Relaxed structures from a DFT study of N on O's site in a stack of amorphous HfO2 between W(110) electrodes

They can include metastable forms and reference structures, such as a clean host or a free molecule. Learned potentials proposed many of the starting structures, and made any amorphous part.

A periodic cell (Hf52NO103W80), relaxed in r2SCAN:
236
Lattice="10.3903 0 0 -0.9665 10.9352 0 0.1414 0.2053 28.308" pbc="T T T"
W 7.878 0.461 0.128
W 2.553 1.858 0.118
W -0.115 2.642 0.125
W 4.91 3.915 0.076
W 7.371 5.879 0.115
W 4.426 9.417 0.146
W 1.785 10.099 0.096
W 5.163 1.188 0.165
W 6.11 4.941 2.235
W 3.456 5.658 2.218
W 0.796 6.336 2.161
W 8.553 7.013 2.227
W 5.87 7.678 2.211
W 0.529 9.067 2.18
W 8.29 9.716 2.232
W 3.942 0.182 2.322
W 1.279 0.857 2.279
W 9.008 1.529 2.277
W 6.384 2.234 2.281
W 3.716 2.926 2.286
W 1.038 3.597 2.261
W 8.781 4.268 2.279
W 3.19 8.359 2.252
W 5.638 10.408 2.288
W 7.816 0.52 4.506
W 5.154 1.2 4.521
W 2.483 1.896 4.516
W -0.156 2.556 4.518
W 7.567 3.251 4.518
W 4.915 3.93 4.495
W 2.244 4.63 4.47
W -0.401 5.292 4.481
W 7.322 5.985 4.454
W 4.669 6.657 4.466
W 1.988 7.365 4.47
W -0.657 8.033 4.459
W 7.077 8.717 4.466
W 4.419 9.396 4.485
W 1.745 10.093 4.506
W -0.891 10.764 4.506
W 3.908 0.202 6.746
W 3.7 2.896 6.738
W 8.789 4.269 6.703
W 3.443 5.649 6.717
W 0.801 6.347 6.702
W 8.513 7.006 6.662
W 5.859 7.67 6.675
W 3.175 8.374 6.708
W 8.278 9.76 6.732
W 5.629 10.441 6.698
W 1.278 0.869 6.795
W 9.004 1.552 6.791
W 6.385 2.211 6.799
W 1.076 3.575 6.751
W 6.135 4.927 6.751
W 0.555 9.066 6.754
W 9.59 7.912 8.848
W 4.477 9.45 8.803
W 4.888 3.959 8.9
W 2.285 4.707 8.855
W 9.962 5.295 8.86
W 7.308 5.903 8.881
W 4.6 6.786 8.897
W 7.041 8.727 8.851
W 5.101 1.18 8.983
W -0.08 2.675 8.996
W 2.012 7.377 9.021
W 1.752 10.076 8.98
W -0.836 10.798 8.955
W 7.796 0.462 9.085
W 2.563 1.881 9.188
W 7.688 3.184 9.201
N 5.661 5.443 10.068
O 8.218 8.454 10.591
O 1.796 8.738 10.696
O 1.118 2.315 10.812
O 3.957 1.665 10.857
O 8.041 0.376 11.115
O 7.577 2.962 11.158
O -0.676 10.86 11.26
Hf -0.217 8.816 11.365
Hf 3.816 9.07 11.526
Hf 9.433 1.823 11.573
Hf 0.49 5.217 11.625
Hf 5.968 1.668 11.782
Hf 6.93 9.371 12.015
Hf 5.478 5.764 12.09
O 5.563 7.868 12.118
Hf 2.096 0.929 12.171
O 2.388 5.308 12.19
O -0.024 7.004 12.34
O 5.107 10.468 12.295
O 9.749 3.725 12.537
O 7.31 5.6 12.491
O 2.608 10.473 12.47
O 5.408 3.638 12.561
O 3.079 7.947 13.098
O 8.823 8.805 13.07
O 7.535 1.844 13.32
O 0.092 1.419 13.406
O 2.462 2.475 13.418
Hf 7.703 3.906 13.538
O 0.571 10.24 13.641
O 5.056 1.455 13.807
O 7.1 10.253 13.843
O 0.502 5.32 14.049
O 4.557 5.594 14.048
Hf 2.475 6.163 14.01
Hf 9.595 7.154 14.314
Hf 2.338 9.431 14.252
Hf 4.234 3.227 14.354
Hf 0.665 3.31 14.407
Hf 9.072 10.535 14.42
Hf 6.609 0.495 14.669
O 1.189 7.693 14.748
O 8.245 5.737 14.819
O 9.061 3.332 15.025
O 6.262 3.743 15.085
O 2.512 4.347 15.124
O 4.227 9.953 15.139
O 9.103 8.816 15.612
Hf 5.443 6.088 15.887
O 3.469 7.175 15.854
O 6.137 8.008 15.92
O 8.646 0.264 15.968
O 0.833 0.694 16.098
O 3.497 2.097 16.092
O 1.832 9.56 16.282
O -0.259 6.494 16.401
Hf 9.081 4.82 16.515
O 6.384 1.377 16.553
O 0.506 3.584 16.554
O 4.534 4.428 16.716
Hf 1.363 7.565 16.949
Hf 4.303 8.8 16.851
Hf 7.607 9.118 16.951
Hf 2.663 0.609 17.118
O 7.029 5.278 17.051
Hf 6.232 3.307 17.184
Hf 2.547 3.956 17.249
Hf 9.734 1.394 17.263
O 8.383 2.986 17.599
O 2.066 5.858 17.824
O 5.843 9.731 17.806
O 3.415 10.576 17.822
O 5.096 6.79 17.979
O 1.953 2.255 18.18
O 7.864 7.714 18.305
O 8.444 10.513 18.284
Hf 6.047 0.56 18.484
O 3.009 8.186 18.454
O 0.467 8.207 18.591
O 5.157 2.36 18.659
O 9.016 5.386 18.759
Hf 6.726 6.094 19.015
O 3.499 4.327 19.157
O 1.244 11.022 19.164
O 9.92 1.714 19.379
O 6.762 4.082 19.415
Hf 3.39 6.357 19.484
Hf 9.445 7.355 19.618
Hf 8.942 3.57 19.685
O 7.452 1.003 19.843
Hf 2.641 9.715 19.758
O 0.667 3.829 19.94
Hf 1.602 1.909 20.165
O 4.21 10.863 20.244
Hf 8.196 10.843 20.316
Hf 4.879 3.587 20.425
O 5.184 5.926 20.466
O 9.142 9.066 20.673
O 7.559 6.875 20.791
O 3.451 2.086 20.997
O 2.34 5.959 21.085
O 3.939 8.268 21.054
O -0.219 6.515 21.251
O 6.556 9.663 21.341
O 0.594 0.415 21.372
O 9.041 4.28 21.486
O 1.647 9.457 21.503
Hf 6.494 0.599 21.734
Hf 0.879 4.843 21.704
O 6.179 2.583 21.755
Hf 5.783 7.767 21.768
O 8.562 1.132 22.101
O 1.32 2.801 22.248
O 4.237 4.065 22.409
Hf -0.221 9.345 22.396
Hf 8.533 5.932 22.671
O 4.678 0.21 22.765
Hf 10.275 1.484 23.04
O 6.476 6.157 23.011
Hf 3.112 9.236 23.004
Hf 3.489 2.173 23.13
O 9.25 7.783 23.26
Hf 5.983 4.086 23.464
O 4.968 8.501 23.501
O 0.021 5.304 23.627
O 7.952 4.091 23.717
O 9.17 10.515 23.757
O 1.152 8.803 23.875
O 2.079 0.975 24.119
O 5.285 2.3 24.316
O 10.166 2.555 24.716
O 2.831 3.509 24.722
O 2.14 6.497 24.832
Hf 0.235 7.095 24.815
O 6.345 10.88 24.872
O 3.13 9.676 24.983
O 8.629 6.161 25.098
O 5.471 4.857 25.233
Hf 9.147 4.177 25.426
Hf 1.135 10.184 25.609
Hf 3.482 5.347 25.659
Hf 5.001 9.222 25.654
Hf 8.209 10.168 25.668
Hf 6.439 1.526 25.813
Hf 1.553 2.363 25.84
O 7.024 8.502 25.798
Hf 6.714 6.459 25.874
O -0.502 8.833 25.879
O 4.721 7.147 26.001
O 7.656 3.082 26.132
O 0.434 0.413 26.177
O 2.867 0.882 26.693
O 0.499 4.179 26.686
O 4.454 10.986 26.771
O 0.475 6.914 26.993
W -0.545 8.338 28.149
W 7.729 3.386 28.227
W 4.735 6.938 28.23
W 2.473 4.698 28.267
W -0.279 5.48 28.28
W 2.138 7.531 28.265
W 7.196 8.855 28.264
W -0.787 11.09 28.267

A periodic cell (Hf52NO103W80), relaxed in r2SCAN:
236
Lattice="10.3903 0 0 -0.9665 10.9352 0 0.1414 0.2053 28.308" pbc="T T T"
W 7.882 0.447 0.126
W 2.556 1.845 0.118
W -0.113 2.628 0.125
W 4.914 3.901 0.076
W 7.376 5.864 0.114
W 4.429 9.402 0.144
W 1.787 10.086 0.095
W 5.165 1.174 0.165
W 6.111 4.926 2.238
W 3.458 5.64 2.22
W 0.797 6.319 2.162
W 8.554 6.994 2.227
W 5.871 7.661 2.211
W 0.533 9.049 2.18
W 8.293 9.698 2.232
W 3.945 0.165 2.322
W 1.283 0.841 2.279
W 9.011 1.513 2.276
W 6.386 2.217 2.281
W 3.718 2.91 2.288
W 1.041 3.581 2.261
W 8.781 4.249 2.278
W 3.191 8.34 2.252
W 5.641 10.39 2.287
W 7.822 0.501 4.503
W 5.156 1.18 4.521
W 2.486 1.877 4.518
W -0.153 2.54 4.514
W 7.57 3.235 4.512
W 4.918 3.91 4.502
W 2.245 4.614 4.472
W -0.4 5.275 4.483
W 7.324 5.965 4.458
W 4.67 6.639 4.473
W 1.992 7.344 4.476
W -0.655 8.016 4.463
W 7.083 8.695 4.462
W 4.42 9.375 4.483
W 1.745 10.074 4.506
W -0.887 10.746 4.502
W 3.91 0.175 6.743
W 3.699 2.883 6.749
W 1.072 3.562 6.745
W 8.79 4.252 6.7
W 3.45 5.627 6.724
W 0.802 6.332 6.706
W 8.515 6.986 6.668
W 5.861 7.648 6.677
W 3.174 8.358 6.717
W 8.282 9.736 6.73
W 5.639 10.404 6.682
W 1.282 0.85 6.799
W 9.011 1.529 6.775
W 6.381 2.199 6.797
W 6.132 4.908 6.767
W 0.556 9.049 6.758
W 4.488 9.421 8.807
W 5.161 1.131 8.903
W 2.258 4.71 8.854
W 9.959 5.283 8.859
W 7.286 5.878 8.893
W 4.599 6.725 8.892
W 9.59 7.892 8.857
W 7.042 8.708 8.857
W -0.847 10.779 8.949
W -0.076 2.658 8.996
W 4.815 3.901 8.988
W 2.01 7.377 9.033
W 1.768 10.101 9.029
W 7.804 0.45 9.07
W 7.715 3.181 9.147
W 2.546 1.812 9.173
N 5.656 5.42 10.11
O 4.338 2.186 10.516
O 8.208 8.425 10.595
O 1.788 8.755 10.719
O 1.107 2.321 10.827
O 7.99 0.425 11.114
O 7.576 2.997 11.117
O -0.761 10.854 11.266
Hf -0.236 8.816 11.368
Hf 3.8 9.131 11.527
Hf 9.397 1.859 11.572
Hf 0.478 5.235 11.617
Hf 6.051 1.689 11.751
Hf 6.925 9.392 11.993
Hf 5.528 5.811 12.111
O 5.551 7.913 12.131
Hf 1.945 0.913 12.227
O 2.373 5.333 12.193
O 5.098 10.504 12.296
O -0.023 7.019 12.351
O 9.744 3.745 12.543
O 7.367 5.661 12.499
O 2.589 10.597 12.462
O 5.505 3.698 12.615
O 3.063 8.003 13.1
O 8.789 8.798 13.073
O 7.581 1.877 13.306
O 0.092 1.42 13.405
O 2.461 2.493 13.395
Hf 7.691 3.948 13.554
O 0.528 10.202 13.615
O 5.087 1.5 13.768
O 7.084 10.28 13.825
Hf 2.47 6.193 14.004
O 0.495 5.341 14.066
O 4.557 5.628 14.051
Hf 2.326 9.475 14.246
Hf 4.24 3.251 14.336
Hf 9.587 7.161 14.317
Hf 0.667 3.339 14.413
Hf 9.034 10.524 14.42
Hf 6.603 0.528 14.657
O 8.237 5.747 14.841
O 1.183 7.718 14.75
O 9.066 3.345 15.036
O 6.262 3.757 15.109
O 2.515 4.372 15.117
O 4.221 9.99 15.13
O 9.087 8.826 15.615
Hf 5.434 6.106 15.902
O 3.462 7.195 15.861
O 6.124 8.029 15.921
O 8.634 0.265 15.962
O 0.829 0.713 16.099
O 3.506 2.104 16.061
O 1.836 9.584 16.27
O -0.262 6.512 16.409
Hf 9.084 4.833 16.528
O 6.385 1.391 16.554
O 0.514 3.606 16.56
O 4.528 4.446 16.724
Hf 4.291 8.829 16.84
Hf 1.362 7.584 16.948
Hf 7.594 9.122 16.962
Hf 2.667 0.64 17.111
O 7.025 5.293 17.062
Hf 6.229 3.322 17.191
Hf 9.72 1.399 17.255
Hf 2.548 3.991 17.253
O 8.381 2.997 17.603
O 2.061 5.882 17.836
O 5.832 9.74 17.813
O 3.411 10.601 17.817
O 5.094 6.803 17.988
O 1.989 2.283 18.185
O 7.863 7.721 18.311
O 8.431 10.523 18.28
O 3.007 8.209 18.449
Hf 6.047 0.575 18.486
O 0.465 8.227 18.591
O 5.15 2.37 18.661
O 9.018 5.392 18.764
Hf 6.724 6.102 19.023
O 3.506 4.356 19.163
O 1.235 11.037 19.156
O 9.927 1.721 19.367
O 6.758 4.091 19.421
Hf 3.394 6.386 19.496
Hf 9.449 7.361 19.619
Hf 8.942 3.573 19.687
O 7.455 1.018 19.842
Hf 2.632 9.735 19.752
O 0.666 3.836 19.94
Hf 1.601 1.92 20.162
O 4.209 10.873 20.241
Hf 8.197 10.852 20.318
Hf 4.874 3.596 20.427
O 5.187 5.945 20.477
O 9.14 9.072 20.671
O 7.564 6.882 20.796
O 3.451 2.092 20.995
O 3.938 8.272 21.046
O 2.342 5.968 21.093
O -0.216 6.524 21.252
O 6.554 9.67 21.338
O 0.594 0.421 21.368
O 9.042 4.287 21.486
O 1.645 9.464 21.498
Hf 6.494 0.604 21.734
Hf 0.88 4.85 21.705
O 6.179 2.588 21.756
Hf 5.784 7.768 21.767
O 8.565 1.137 22.099
O 1.321 2.805 22.246
O 4.236 4.068 22.412
Hf -0.222 9.345 22.395
Hf 8.533 5.935 22.673
O 4.678 0.211 22.761
Hf 10.28 1.484 23.04
O 6.476 6.157 23.012
Hf 3.111 9.237 22.998
Hf 3.49 2.173 23.131
O 9.247 7.785 23.262
Hf 5.986 4.084 23.464
O 4.965 8.498 23.497
O 0.023 5.306 23.625
O 7.954 4.09 23.717
O 9.17 10.515 23.755
O 1.154 8.798 23.87
O 2.079 0.973 24.115
O 5.287 2.296 24.315
O 10.168 2.552 24.716
O 2.832 3.504 24.722
O 2.142 6.493 24.837
Hf 0.237 7.091 24.815
O 6.345 10.873 24.87
O 3.131 9.675 24.978
O 8.63 6.158 25.095
O 5.474 4.85 25.235
Hf 9.145 4.173 25.427
Hf 1.137 10.179 25.607
Hf 3.485 5.341 25.66
Hf 5.001 9.213 25.651
Hf 8.209 10.163 25.669
Hf 6.439 1.518 25.814
Hf 1.554 2.358 25.84
O 7.024 8.495 25.796
Hf 6.716 6.454 25.875
O -0.499 8.828 25.877
O 4.722 7.139 25.999
O 7.661 3.068 26.131
O 0.436 0.406 26.177
O 2.871 0.876 26.689
O 0.496 4.163 26.686
O 4.457 10.973 26.773
O 0.474 6.9 26.99
W -0.543 8.323 28.148
W 7.73 3.372 28.229
W 4.738 6.925 28.232
W 2.48 4.687 28.272
W -0.274 5.467 28.279
W 2.145 7.52 28.265
W 7.198 8.841 28.263
W -0.784 11.074 28.268

A periodic cell (Hf52NO103W80), relaxed in r2SCAN:
236
Lattice="10.3903 0 0 -0.9665 10.9352 0 0.1414 0.2053 28.308" pbc="T T T"
W 7.915 0.434 0.144
W 2.592 1.838 0.125
W -0.073 2.615 0.141
W 4.952 3.891 0.091
W 7.414 5.85 0.123
W 1.826 10.081 0.105
W 5.204 1.162 0.18
W 4.466 9.396 0.156
W 3.499 5.628 2.24
W 0.841 6.308 2.179
W 8.597 6.98 2.239
W 5.912 7.651 2.228
W 0.573 9.037 2.193
W 8.336 9.686 2.248
W 3.984 0.155 2.333
W 1.327 0.83 2.294
W 9.055 1.502 2.289
W 6.427 2.207 2.301
W 3.762 2.901 2.302
W 1.083 3.57 2.282
W 8.824 4.238 2.293
W 6.154 4.916 2.255
W 3.233 8.327 2.266
W 5.682 10.382 2.307
W 7.869 0.486 4.52
W 5.197 1.178 4.538
W 2.533 1.866 4.534
W -0.105 2.529 4.533
W 7.62 3.221 4.525
W 4.963 3.903 4.533
W 2.296 4.597 4.504
W -0.355 5.266 4.504
W 7.372 5.949 4.477
W 4.715 6.628 4.489
W 2.04 7.329 4.496
W -0.608 8.001 4.479
W 7.131 8.679 4.479
W 4.462 9.365 4.497
W 1.794 10.06 4.52
W -0.846 10.74 4.519
W 3.961 0.169 6.748
W 8.841 4.232 6.716
W 0.851 6.309 6.728
W 8.554 6.976 6.699
W 5.911 7.648 6.678
W 3.229 8.339 6.739
W 8.328 9.728 6.748
W 5.686 10.39 6.703
W 1.33 0.847 6.807
W 9.059 1.527 6.805
W 6.441 2.178 6.796
W 3.754 2.89 6.806
W 1.133 3.56 6.778
W 6.188 4.908 6.779
W 3.502 5.626 6.772
W 0.601 9.041 6.762
W 4.513 9.378 8.828
W 5.214 1.083 8.916
W -0.33 5.283 8.868
W 7.371 5.886 8.875
W 4.73 6.645 8.941
W 9.649 7.91 8.878
W 7.062 8.695 8.894
W -0.011 2.667 9.001
W 4.982 3.809 9.011
W 2.353 4.772 9.008
W 1.807 10.101 9.022
W -0.809 10.775 8.962
W 7.842 0.43 9.079
W 1.976 7.43 9.051
W 2.587 1.815 9.153
W 7.663 3.234 9.17
N 4.069 5.192 10.219
O 4.317 2.141 10.486
O 8.215 8.438 10.609
O 1.784 8.775 10.732
O 1.134 2.318 10.827
O 8.02 0.37 11.136
O 7.609 2.954 11.164
O -0.723 10.864 11.233
Hf -0.245 8.836 11.402
Hf 9.398 1.84 11.549
Hf 3.782 9.133 11.548
Hf 0.377 5.256 11.638
Hf 6.044 1.664 11.742
Hf 5.335 5.703 11.912
Hf 6.877 9.332 12.025
O 5.475 7.855 12.107
Hf 1.938 0.92 12.233
O 2.229 5.311 12.25
O 7.23 5.548 12.244
O 5.086 10.49 12.317
O -0.079 7.041 12.382
O 9.719 3.736 12.535
O 2.574 10.609 12.476
O 5.44 3.639 12.566
O 2.991 8.002 13.089
O 8.746 8.818 13.074
O 7.522 1.864 13.33
O 0.067 1.416 13.389
O 2.426 2.489 13.404
Hf 7.614 3.961 13.45
O 0.49 10.181 13.583
O 5.04 1.484 13.785
O 4.524 5.634 13.93
O 7.038 10.243 13.861
Hf 2.418 6.198 14.022
O 0.409 5.363 14.136
Hf 4.199 3.237 14.309
Hf 9.539 7.191 14.335
Hf 2.291 9.473 14.256
Hf 0.612 3.358 14.394
Hf 8.997 10.547 14.42
Hf 6.565 0.517 14.663
O 8.133 5.793 14.74
O 1.15 7.719 14.772
O 9.002 3.387 14.979
O 6.201 3.828 15.067
O 2.483 4.375 15.104
O 4.184 9.966 15.137
O 9.074 8.859 15.617
Hf 5.439 6.081 15.793
O 3.464 7.175 15.818
O 6.12 8.01 15.912
O 8.618 0.302 15.966
O 0.809 0.715 16.073
O 3.472 2.131 16.083
O 1.77 9.59 16.269
O -0.353 6.543 16.416
O 6.341 1.418 16.533
O 0.459 3.596 16.53
Hf 9.023 4.838 16.461
O 4.501 4.486 16.709
Hf 4.293 8.78 16.84
O 7.004 5.307 17.029
Hf 1.306 7.589 16.951
Hf 7.577 9.141 16.956
Hf 2.636 0.634 17.107
Hf 6.189 3.342 17.171
Hf 2.516 3.974 17.225
Hf 9.724 1.426 17.256
O 8.357 3.012 17.574
O 2.022 5.876 17.796
O 5.816 9.764 17.777
O 3.382 10.581 17.799
O 5.073 6.828 17.974
O 1.899 2.273 18.158
O 7.831 7.747 18.314
O 8.437 10.531 18.274
O 2.972 8.195 18.431
Hf 6.004 0.583 18.458
O 5.117 2.383 18.644
O 0.434 8.236 18.6
O 8.984 5.412 18.75
Hf 6.694 6.117 18.992
O 3.461 4.338 19.138
O 1.224 11.048 19.153
O 9.888 1.737 19.375
O 6.727 4.099 19.384
Hf 3.368 6.367 19.456
Hf 9.413 7.365 19.619
Hf 8.916 3.6 19.665
Hf 2.608 9.726 19.74
O 7.423 0.999 19.815
O 0.644 3.849 19.926
Hf 1.574 1.928 20.156
O 4.174 10.878 20.22
Hf 8.175 10.852 20.303
Hf 4.85 3.612 20.415
O 5.155 5.927 20.452
O 9.119 9.077 20.682
O 7.532 6.886 20.782
O 3.425 2.107 20.989
O 3.924 8.283 21.046
O 2.324 5.973 21.066
O -0.24 6.522 21.246
O 6.528 9.67 21.326
O 0.572 0.429 21.362
O 9.013 4.291 21.475
O 1.632 9.473 21.496
Hf 6.47 0.61 21.701
O 6.159 2.597 21.73
Hf 0.866 4.854 21.689
Hf 5.767 7.77 21.757
O 8.533 1.136 22.087
O 1.29 2.81 22.239
O 4.226 4.072 22.413
Hf -0.231 9.354 22.397
O 4.67 0.216 22.75
Hf 8.527 5.936 22.673
Hf 10.245 1.492 23.026
O 6.47 6.149 23.001
Hf 3.109 9.241 22.99
Hf 3.487 2.173 23.125
O 9.25 7.787 23.264
Hf 5.983 4.085 23.453
O 4.963 8.496 23.495
O 0.021 5.305 23.618
O 7.952 4.08 23.719
O 9.165 10.527 23.758
O 1.16 8.799 23.867
O 2.095 0.97 24.122
O 5.294 2.291 24.307
O 10.175 2.54 24.717
O 2.839 3.5 24.726
O 2.149 6.486 24.844
Hf 0.245 7.09 24.815
O 6.361 10.872 24.901
O 3.145 9.676 24.976
O 8.635 6.152 25.094
O 5.486 4.843 25.235
Hf 9.152 4.166 25.422
Hf 1.157 10.178 25.609
Hf 3.495 5.333 25.665
Hf 5.013 9.207 25.652
Hf 8.227 10.154 25.683
Hf 6.438 1.521 25.815
Hf 1.563 2.35 25.843
O 7.038 8.485 25.787
Hf 6.728 6.447 25.884
O -0.476 8.825 25.877
O 4.735 7.132 26.008
O 7.693 3.04 26.145
O 0.457 0.398 26.189
O 2.892 0.874 26.696
O 0.49 4.138 26.683
O 4.476 10.965 26.784
O 0.495 6.891 26.996
W 7.764 3.359 28.246
W 4.772 6.921 28.247
W -0.511 8.309 28.168
W 2.527 4.687 28.296
W -0.237 5.452 28.287
W 2.174 7.505 28.277
W 7.236 8.828 28.281
W -0.749 11.062 28.28

A periodic cell (Hf52NO103W80), relaxed in r2SCAN:
236
Lattice="10.3903 0 0 -0.9665 10.9352 0 0.1414 0.2053 28.308" pbc="T T T"
W 7.861 0.436 0.103
W 5.14 1.163 0.149
W 2.534 1.833 0.111
W -0.137 2.619 0.111
W 4.889 3.891 0.059
W 7.35 5.858 0.101
W 4.405 9.39 0.131
W 1.765 10.074 0.081
W 0.77 6.307 2.144
W 1.016 3.569 2.243
W 6.084 4.914 2.219
W 3.432 5.63 2.2
W 8.526 6.984 2.211
W 5.844 7.649 2.193
W 3.164 8.328 2.235
W 0.506 9.037 2.161
W 8.265 9.687 2.212
W 3.919 0.152 2.304
W 1.256 0.827 2.262
W 8.984 1.502 2.258
W 6.36 2.202 2.258
W 3.693 2.9 2.268
W 8.752 4.238 2.26
W 5.615 10.378 2.267
W 2.217 4.6 4.449
W 7.292 5.953 4.437
W 9.702 8.005 4.44
W 7.052 8.682 4.442
W 7.793 0.486 4.482
W 5.129 1.166 4.499
W 2.457 1.863 4.498
W -0.182 2.524 4.489
W 7.54 3.22 4.49
W 4.886 3.897 4.478
W -0.43 5.263 4.457
W 4.641 6.626 4.453
W 1.964 7.332 4.454
W 4.393 9.361 4.463
W 1.716 10.061 4.487
W -0.916 10.732 4.482
W 8.483 6.98 6.643
W 3.879 0.158 6.721
W 3.669 2.868 6.726
W 1.043 3.55 6.718
W 8.755 4.229 6.66
W 6.095 4.893 6.736
W 3.413 5.611 6.706
W 0.77 6.322 6.663
W 5.83 7.631 6.66
W 3.145 8.343 6.695
W 0.525 9.038 6.737
W 8.251 9.72 6.712
W 5.611 10.385 6.66
W 1.25 0.837 6.781
W 8.985 1.51 6.75
W 6.349 2.18 6.77
W 2.199 4.677 8.821
W 9.92 5.284 8.787
W 4.46 9.398 8.774
W 5.131 1.108 8.873
W 7.227 5.854 8.861
W 4.56 6.707 8.874
W 9.559 7.895 8.851
W 7.019 8.687 8.853
W -0.878 10.753 8.929
W 7.778 0.417 9.043
W -0.104 2.651 8.976
W 4.78 3.881 8.958
W 1.964 7.352 9.005
W 1.735 10.08 9
W 2.514 1.791 9.138
W 7.681 3.15 9.095
N 5.605 5.397 10.092
O 4.359 2.182 10.503
O 8.166 8.403 10.628
O 1.759 8.678 10.7
O 1.092 2.26 10.766
O 7.519 2.934 11.041
O 7.962 0.38 11.09
O -0.799 10.857 11.265
Hf -0.247 8.857 11.358
Hf 9.321 5.443 11.458
Hf 3.768 9.066 11.488
Hf 9.363 1.821 11.557
Hf 6.036 1.605 11.732
Hf 5.295 5.756 12.089
O 5.567 7.831 12.132
Hf 6.887 9.369 12.053
Hf 1.932 0.955 12.219
O 5.06 10.427 12.195
O 7.503 5.529 12.272
O 3.29 5.563 12.273
O -0.217 7.012 12.312
O 2.544 10.587 12.369
O 9.587 3.741 12.53
O 5.595 3.692 12.691
O 8.788 8.876 13.108
O 7.632 1.846 13.235
O 3.125 8.1 13.176
O 0.098 1.461 13.379
O 2.489 2.525 13.386
Hf 7.634 3.882 13.606
O 5.078 1.447 13.698
O 0.535 10.279 13.654
O 7.01 10.319 13.879
O 0.673 5.392 13.962
Hf 2.624 6.209 13.992
Hf 2.346 9.572 14.232
Hf 0.719 3.438 14.324
O 4.857 5.58 14.259
Hf 4.305 3.245 14.383
Hf 9.65 7.213 14.354
Hf 9.014 10.565 14.432
O 1.221 7.778 14.719
Hf 6.639 0.708 14.753
O 8.283 5.738 14.77
O 9.112 3.354 15.016
O 2.624 4.39 15.103
O 4.247 10.119 15.149
O 6.361 3.27 15.161
O 9.072 8.851 15.636
O 3.493 7.224 15.894
O 8.675 0.325 15.984
O 6.108 8.113 15.963
O 0.861 0.646 16.136
O 3.534 2.072 16.075
Hf 5.441 6.205 16.058
O 1.94 9.577 16.293
O -0.217 6.503 16.372
O 0.588 3.659 16.479
Hf 9.118 4.818 16.496
O 6.443 1.291 16.743
O 4.613 4.369 16.703
Hf 4.262 8.955 16.814
Hf 1.42 7.568 16.928
O 7.055 5.252 17.027
Hf 7.589 9.153 17.002
Hf 2.681 0.631 17.141
Hf 2.595 3.972 17.233
Hf 9.79 1.395 17.296
Hf 6.264 3.264 17.262
O 8.465 3.005 17.605
O 2.117 5.868 17.816
O 5.814 9.697 17.912
O 3.416 10.625 17.896
O 5.125 6.741 18.087
O 1.93 2.277 18.166
O 7.881 7.706 18.301
O 8.41 10.545 18.32
O 3.038 8.199 18.447
Hf 6.072 0.535 18.623
O 0.497 8.212 18.565
O 5.162 2.338 18.733
O 9.036 5.402 18.764
Hf 6.779 6.061 19.061
O 3.528 4.332 19.154
O 1.249 11.039 19.186
O 9.939 1.715 19.421
O 6.799 4.052 19.418
Hf 3.435 6.372 19.506
Hf 9.481 7.367 19.605
Hf 8.983 3.577 19.691
Hf 2.645 9.707 19.766
O 7.469 1.03 19.95
O 0.687 3.845 19.939
Hf 1.615 1.916 20.175
O 4.212 10.821 20.353
Hf 8.205 10.856 20.371
Hf 4.884 3.59 20.452
O 5.222 5.871 20.514
O 9.149 9.067 20.659
O 7.58 6.875 20.807
O 3.457 2.089 21.017
O 3.957 8.212 21.027
O 2.371 5.938 21.1
O -0.191 6.541 21.252
O 0.615 0.405 21.389
O 6.573 9.659 21.384
O 9.052 4.3 21.485
O 1.656 9.427 21.506
Hf 0.893 4.853 21.71
Hf 6.518 0.59 21.842
O 6.178 2.571 21.793
Hf 5.793 7.754 21.779
O 8.588 1.12 22.175
O 1.32 2.806 22.246
O 4.239 4.056 22.441
Hf -0.217 9.317 22.391
Hf 8.539 5.93 22.68
O 4.66 0.213 22.825
O 6.486 6.164 23.041
Hf 3.106 9.228 23.015
Hf 10.326 1.467 23.072
Hf 3.505 2.163 23.145
O 9.239 7.777 23.27
Hf 5.994 4.073 23.479
O 4.955 8.494 23.496
O 0.028 5.306 23.627
O 7.964 4.093 23.719
O 9.192 10.483 23.764
O 1.148 8.783 23.874
O 2.058 0.973 24.114
O 5.298 2.292 24.332
O 10.168 2.557 24.728
O 2.832 3.493 24.729
O 2.14 6.487 24.833
Hf 0.234 7.081 24.818
O 6.325 10.856 24.817
O 3.11 9.643 24.991
O 8.633 6.153 25.102
O 5.468 4.841 25.242
Hf 9.143 4.169 25.438
Hf 4.988 9.201 25.649
Hf 1.11 10.168 25.602
Hf 8.193 10.154 25.65
Hf 3.479 5.331 25.653
Hf 6.455 1.494 25.814
Hf 1.551 2.353 25.844
O 7.011 8.49 25.792
Hf 6.709 6.446 25.859
O -0.518 8.817 25.881
O 4.713 7.13 25.988
O 7.639 3.079 26.119
O 0.417 0.4 26.17
O 2.855 0.86 26.683
O 0.511 4.172 26.693
O 4.443 10.963 26.756
O 0.461 6.891 26.985
W -0.566 8.316 28.133
W 7.709 3.364 28.212
W 2.448 4.67 28.249
W 4.717 6.914 28.215
W 2.123 7.513 28.25
W 7.174 8.834 28.245
W -0.3 5.462 28.271
W -0.806 11.066 28.254
